Relaxed crystal structures

Mn3FeSb4 (P63/mmc), relaxed in r2SCAN:
{"group": "P6_3/mmc", "cell": {"a": 8.294, "c": 5.612}, "sites": [["Fe", "2a", 0, 0, 0], ["Mn", "6g", 0.5, 0, 0], ["Sb", "6h", 0.1632, 0.3264, 0.25], ["Sb", "2d", "1/3", "2/3", 0.75]]}

Mn4FeSb4 (P63/mmc), relaxed in r2SCAN:
{"group": "P6_3/mmc", "cell": {"a": 8.429, "c": 5.709}, "sites": [["Mn", "2a", 0, 0, 0], ["Mn", "6g", 0.5, 0, 0], ["Fe", "2c", "1/3", "2/3", 0.25], ["Sb", "6h", 0.1575, 0.315, 0.25], ["Sb", "2d", "1/3", "2/3", 0.75]]}

Mn3FeSb4 (P-3m1), relaxed in r2SCAN:
{"group": "P-3m1", "cell": {"a": 4.153, "c": 11.283}, "sites": [["Fe", "1a", 0, 0, 0], ["Mn", "2c", 0, 0, 0.2425], ["Mn", "1b", 0, 0, 0.5], ["Sb", "2d", "1/3", "2/3", 0.1132], ["Sb", "2d", "1/3", "2/3", 0.6286]]}

Mn3FeSb4 (P-3m1), relaxed in PBE:
{"group": "P-3m1", "cell": {"a": 4.054, "c": 10.797}, "sites": [["Fe", "1a", 0, 0, 0], ["Mn", "2c", 0, 0, 0.2405], ["Mn", "1b", 0, 0, 0.5], ["Sb", "2d", "1/3", "2/3", 0.109], ["Sb", "2d", "1/3", "2/3", 0.6289]]}

Fe3Sb2 (P-6m2), relaxed in r2SCAN:
{"group": "P-6m2", "cell": {"a": 4.317, "c": 5.241}, "sites": [["Fe", "2g", 0, 0, 0.245], ["Fe", "1e", "2/3", "1/3", 0], ["Sb", "1c", "1/3", "2/3", 0], ["Sb", "1f", "2/3", "1/3", 0.5]]}

Mn4FeSb4 (P-6m2), relaxed in r2SCAN:
{"group": "P-6m2", "cell": {"a": 4.287, "c": 11.249}, "sites": [["Mn", "2g", 0, 0, 0.1221], ["Mn", "2g", 0, 0, 0.3737], ["Fe", "1e", "2/3", "1/3", 0], ["Sb", "1c", "1/3", "2/3", 0], ["Sb", "2i", "2/3", "1/3", 0.2489], ["Sb", "1d", "1/3", "2/3", 0.5]]}

Mn4FeSb5 (C2/c), relaxed in r2SCAN:
{"group": "C2/c", "cell": {"a": 12.056, "b": 7.181, "c": 10.027, "beta": 104.22}, "sites": [["Fe", "4a", 0, 0, 0], ["Mn", "8f", 0.1973, 0.0001, 0.4058], ["Mn", "8f", 0.3984, 0.0036, 0.7974], ["Sb", "8f", 0.0969, 0.3314, 0.9508], ["Sb", "8f", 0.303, 0.3319, 0.3481], ["Sb", "4e", 0.5, 0.3396, 0.75]]}

Mn7Fe2Sb8 (P3m1), relaxed in r2SCAN:
{"group": "P3m1", "cell": {"a": 8.366, "c": 5.751}, "sites": [["Fe", "1a", 0, 0, 0], ["Mn", "1a", 0, 0, 0.5313], ["Mn", "3d", 0.4965, 0.5035, 0.0119], ["Mn", "3d", 0.504, 0.496, 0.5128], ["Fe", "1b", "1/3", "2/3", 0.2182], ["Sb", "3d", 0.1563, 0.8437, 0.2616], ["Sb", "3d", 0.8339, 0.1661, 0.7701], ["Sb", "1b", "1/3", "2/3", 0.7471], ["Sb", "1c", "2/3", "1/3", 0.254]]}

Mn7Fe2Sb8 (Cm), relaxed in r2SCAN:
{"group": "Cm", "cell": {"a": 14.495, "b": 8.379, "c": 5.724, "beta": 89.82}, "sites": [["Mn", "2a", 0, 0, 0.01], ["Mn", "2a", 0.0002, 0, 0.5344], ["Fe", "2a", 0.4924, 0, 0.0375], ["Mn", "4b", 0.7513, 0.7432, 0.021], ["Mn", "2a", 0.5029, 0, 0.5218], ["Mn", "4b", 0.7465, 0.7555, 0.5211], ["Fe", "2a", 0.3342, 0, 0.2259], ["Sb", "2a", 0.157, 0, 0.2776], ["Sb", "4b", 0.9224, 0.2371, 0.2733], ["Sb", "2a", 0.8327, 0, 0.7741], ["Sb", "4b", 0.5815, 0.2458, 0.7819], ["Sb", "2a", 0.332, 0, 0.7553], ["Sb", "2a", 0.6648, 0, 0.2581]]}

Mn3FeSb4 (C2/m), relaxed in r2SCAN:
{"group": "C2/m", "cell": {"a": 13.328, "b": 4.181, "c": 7.122, "beta": 122.3}, "sites": [["Fe", "2a", 0, 0, 0], ["Mn", "2d", 0, 0.5, 0.5], ["Mn", "4i", 0.2439, 0, 0.2472], ["Sb", "4i", 0.1247, 0, 0.79], ["Sb", "4i", 0.3812, 0, 0.7189]]}
